Relaxed surfaces of ZrW2N4 (Pbcn)

Miller indices refer to the conventional cell with roughly a = 11.1 Å, b = 5.8 Å, c = 5.1 Å. A slab's termination, or an adsorbate's site, needn't be the most stable one. Unless it was free, the lattice is the bulk crystal's, which may come from another functional.

A (100) slab (16 N, 8 W and 4 Zr atoms), relaxed in r2SCAN:
28
Lattice="5.025 0 0 0 5.7708 0 0 0 25.9693" pbc="T T F"
Zr 1.273 0.737 7.855
N 2.128 2.168 8.948
N 2.116 5.065 8.938
N 4.644 0.736 8.961
N 4.659 3.61 9.05
W 2.994 3.621 10.184
W 2.976 0.729 10.253
W 0.451 2.199 10.265
W 0.425 5.034 10.26
N 4.648 0.717 11.496
N 2.148 2.217 11.542
N 2.138 5.067 11.473
N 4.625 3.585 11.583
Zr 3.751 1.838 12.993
Zr 1.274 3.932 12.976
N 0.4 2.186 14.386
N 2.877 3.553 14.428
N 2.887 0.704 14.497
N 0.377 5.053 14.473
W 4.6 0.737 15.71
W 4.574 3.571 15.704
W 2.049 5.042 15.716
W 2.031 2.15 15.785
N 0.366 2.161 16.92
N 2.909 0.706 17.031
N 2.897 3.603 17.021
N 0.381 5.035 17.008
Zr 3.752 5.034 18.114

A (100) slab (16 N, 8 W and 4 Zr atoms), relaxed in r2SCAN with the first 14 atoms held:
28
Lattice="5.025 0 0 0 5.7708 0 0 0 24.5451" pbc="T T F"
W 2.979 0.725 10.241
W 0.467 2.16 10.243
W 2.979 3.611 10.243
W 0.467 5.046 10.241
N 4.659 0.699 11.487
N 2.146 5.072 11.487
N 2.143 2.199 11.56
N 4.655 3.572 11.56
Zr 3.769 1.823 12.985
Zr 1.256 3.948 12.985
N 0.37 2.199 14.409
N 2.882 3.572 14.409
N 2.879 0.699 14.483
N 0.366 5.072 14.483
Zr 1.212 1.034 7.597
Zr 3.724 4.737 7.597
N 4.65 0.668 8.909
N 2.138 5.102 8.909
N 2.15 2.202 8.973
N 4.663 3.569 8.973
W 4.559 0.709 15.784
W 2.014 2.15 15.785
W 4.527 3.621 15.785
W 2.046 5.062 15.784
N 2.816 0.73 16.89
N 0.284 2.182 16.865
N 2.797 3.589 16.865
N 0.303 5.041 16.89

A (101) slab (48 N, 24 W and 12 Zr atoms), relaxed in r2SCAN:
84
Lattice="5.7708 0 0 0 12.0655 0 0 0 29.2876" pbc="T T F"
N 5.076 10.857 7.575
N 5.012 2.607 8.19
W 0.688 9.824 8.595
W 3.654 9.881 8.639
N 2.238 8.37 8.685
N 5.034 8.337 8.768
Zr 4.902 0.698 8.906
Zr 3.792 6.527 9.011
N 2.212 4.913 9.16
N 5.063 4.963 9.192
W 0.685 3.444 9.332
W 3.613 3.46 9.409
N 2.194 10.647 9.789
N 5.092 10.645 10.002
N 0.701 1.455 10.238
N 3.589 1.546 10.292
W 5.054 8.722 10.836
W 2.164 8.751 10.802
N 3.566 7.176 11.002
N 0.715 7.28 11.053
Zr 1.772 5.523 11.226
Zr 0.986 11.541 11.252
N 0.686 3.771 11.352
N 3.562 3.853 11.426
W 2.156 2.292 11.588
W 5.039 2.296 11.61
N 3.588 9.486 12.099
N 0.696 9.56 12.149
N 5.076 0.407 12.61
N 2.182 0.479 12.633
W 0.736 7.672 13.102
W 3.617 7.657 13.093
N 2.201 6.12 13.302
N 5.081 6.182 13.327
Zr 3.929 4.455 13.5
Zr 4.705 10.491 13.522
N 5.07 2.738 13.664
N 2.193 2.808 13.688
W 0.723 1.268 13.909
W 3.605 1.265 13.903
N 2.204 8.443 14.371
N 5.086 8.512 14.403
N 0.685 11.434 14.884
N 3.567 11.502 14.916
W 2.166 6.615 15.385
W 5.048 6.612 15.378
N 0.701 5.142 15.624
N 3.578 5.072 15.6
Zr 1.842 3.425 15.788
Zr 1.066 9.454 15.766
N 0.69 1.698 15.961
N 3.57 1.759 15.986
W 2.154 0.223 16.195
W 5.034 0.208 16.185
N 3.589 7.401 16.654
N 0.695 7.473 16.678
N 5.075 10.385 17.138
N 2.183 10.459 17.189
W 0.731 5.584 17.677
W 3.615 5.587 17.699
N 2.209 4.027 17.862
N 5.085 4.109 17.936
Zr 4.785 8.404 18.036
Zr 3.999 2.357 18.062
N 5.056 0.6 18.235
N 2.204 0.704 18.286
W 0.717 11.224 18.451
W 3.607 11.194 18.486
N 2.181 6.334 18.995
N 5.07 6.424 19.049
N 0.678 9.301 19.285
N 3.577 9.299 19.499
W 2.158 4.419 19.879
W 5.085 4.435 19.955
N 0.708 2.917 20.096
N 3.558 2.967 20.128
Zr 1.979 1.353 20.277
Zr 0.869 7.182 20.381
N 0.736 11.608 20.52
W 2.117 10.064 20.649
N 3.533 11.575 20.602
W 5.082 10.122 20.693
N 0.759 5.273 21.098
N 0.695 9.088 21.713

A (001) slab (48 N, 24 W and 12 Zr atoms), relaxed in r2SCAN:
84
Lattice="5.7708 0 0 0 10.9693 0 0 0 31.0089" pbc="T T F"
W 5.004 8.173 7.669
W 2.119 8.281 7.669
N 0.707 6.942 8.356
N 3.507 6.961 8.356
N 0.621 9.493 8.356
N 3.593 9.512 8.356
Zr 4.888 0.017 9.349
Zr 2.003 5.467 9.349
N 3.663 1.557 10.007
N 0.777 3.928 10.007
W 0.696 8.21 10.063
W 3.581 8.244 10.063
N 0.687 1.323 10.155
N 3.572 4.162 10.155
W 5.088 2.726 10.844
W 2.202 2.758 10.844
N 2.173 6.894 10.891
N 5.038 7.015 10.9
N 2.153 9.439 10.9
N 5.058 9.56 10.891
Zr 1.116 0.017 11.8
Zr 4.002 5.467 11.8
N 5.126 1.434 12.588
N 2.262 1.531 12.554
N 5.147 3.954 12.554
N 2.241 4.05 12.588
W 2.122 8.214 12.576
W 5.008 8.24 12.576
W 0.78 2.737 13.407
W 3.665 2.748 13.407
N 3.545 6.92 13.405
N 0.653 6.974 13.402
N 0.66 9.534 13.405
N 3.539 9.48 13.402
Zr 1.848 5.493 14.233
Zr 4.733 10.961 14.233
N 0.725 1.413 15.099
N 3.623 1.509 15.094
N 0.737 3.975 15.094
N 3.611 4.071 15.099
W 0.686 8.221 15.084
W 3.572 8.233 15.084
W 2.199 2.737 15.925
W 5.084 2.748 15.925
N 2.16 6.898 15.91
N 5.033 6.994 15.915
N 2.148 9.46 15.915
N 5.046 9.556 15.91
Zr 1.038 0.008 16.776
Zr 3.923 5.476 16.776
N 5.111 1.435 17.604
N 2.232 1.489 17.607
N 2.226 4.049 17.604
N 5.118 3.996 17.607
W 2.106 8.221 17.602
W 4.991 8.233 17.602
W 0.763 2.729 18.433
W 3.649 2.755 18.433
N 3.53 6.919 18.421
N 0.645 9.535 18.421
N 0.624 7.015 18.455
N 3.509 9.439 18.455
Zr 1.769 5.502 19.209
Zr 4.654 10.952 19.209
N 0.713 1.41 20.118
N 3.618 1.53 20.108
N 0.733 3.954 20.108
N 3.598 4.075 20.118
W 0.683 8.243 20.165
W 3.568 8.211 20.165
W 2.19 2.725 20.946
W 5.075 2.759 20.946
N 2.199 6.807 20.853
N 5.084 9.647 20.853
N 4.993 7.042 21.002
N 2.108 9.412 21.002
Zr 3.768 5.502 21.66
Zr 0.882 10.952 21.66
N 2.178 1.457 22.653
N 5.15 1.476 22.653
N 2.264 4.008 22.653
N 5.063 4.028 22.653
W 3.652 2.688 23.34
W 0.766 2.797 23.34

A (110) slab (48 N, 24 W and 12 Zr atoms), relaxed in r2SCAN:
84
Lattice="5.025 0 0 0 12.3947 0 0 0 30.4796" pbc="T T F"
N 4.62 3.997 7.504
N 2.918 10.195 7.504
W 0.451 5.31 8.388
W 2.061 11.507 8.388
N 2.909 1.028 8.759
N 4.629 7.225 8.759
N 2.126 4.507 8.948
N 0.386 10.704 8.948
Zr 3.743 2.95 9.061
Zr 3.794 9.147 9.061
W 4.57 0.024 9.598
W 2.968 6.221 9.598
N 4.627 5.013 10.128
N 2.911 11.211 10.128
N 0.347 1.917 10.15
N 2.166 8.115 10.15
W 2.028 0.749 10.754
W 0.484 6.946 10.754
Zr 1.267 3.968 11.089
Zr 1.246 10.166 11.089
N 2.882 2.564 11.368
N 2.156 5.853 11.428
N 4.656 8.762 11.368
N 0.357 12.05 11.428
W 4.546 1.435 12.05
W 2.991 7.632 12.05
N 2.862 0.314 12.599
N 4.676 6.512 12.599
N 0.353 3.207 12.78
N 2.159 9.404 12.78
W 2.037 2.088 13.321
W 0.475 8.285 13.321
N 0.362 0.949 13.972
N 2.871 3.851 14.002
N 2.151 7.146 13.972
N 4.667 10.049 14.002
Zr 3.768 5.705 14.281
Zr 3.769 11.903 14.281
W 4.547 2.764 14.61
W 2.99 8.961 14.61
N 2.871 1.578 15.18
N 4.666 7.775 15.18
N 0.359 4.62 15.299
N 2.154 10.817 15.299
W 2.035 3.433 15.87
W 0.478 9.631 15.87
Zr 1.256 0.492 16.199
Zr 1.257 6.689 16.199
N 0.358 2.346 16.478
N 2.875 5.249 16.508
N 2.154 8.543 16.478
N 4.663 11.446 16.508
W 4.55 4.11 17.159
W 2.988 10.307 17.159
N 2.866 2.991 17.7
N 4.672 9.188 17.7
N 0.349 5.883 17.88
N 2.163 12.08 17.88
W 2.034 4.763 18.429
W 0.479 10.96 18.429
N 4.668 0.344 19.052
N 0.369 3.633 19.112
N 2.869 6.542 19.052
N 2.143 9.83 19.112
Zr 3.779 2.229 19.391
Zr 3.758 8.426 19.391
W 4.541 5.448 19.726
W 2.997 11.646 19.726
N 2.859 4.28 20.329
N 4.678 10.477 20.329
N 2.114 1.184 20.352
N 0.398 7.381 20.352
W 2.057 6.174 20.882
W 0.455 12.371 20.882
Zr 1.231 3.248 21.418
Zr 1.282 9.445 21.418
N 4.639 1.69 21.531
N 2.899 7.888 21.531
N 0.396 5.169 21.72
N 2.116 11.367 21.72
W 2.964 0.888 22.092
W 4.574 7.085 22.092
N 2.107 2.2 22.976
N 0.405 8.397 22.976
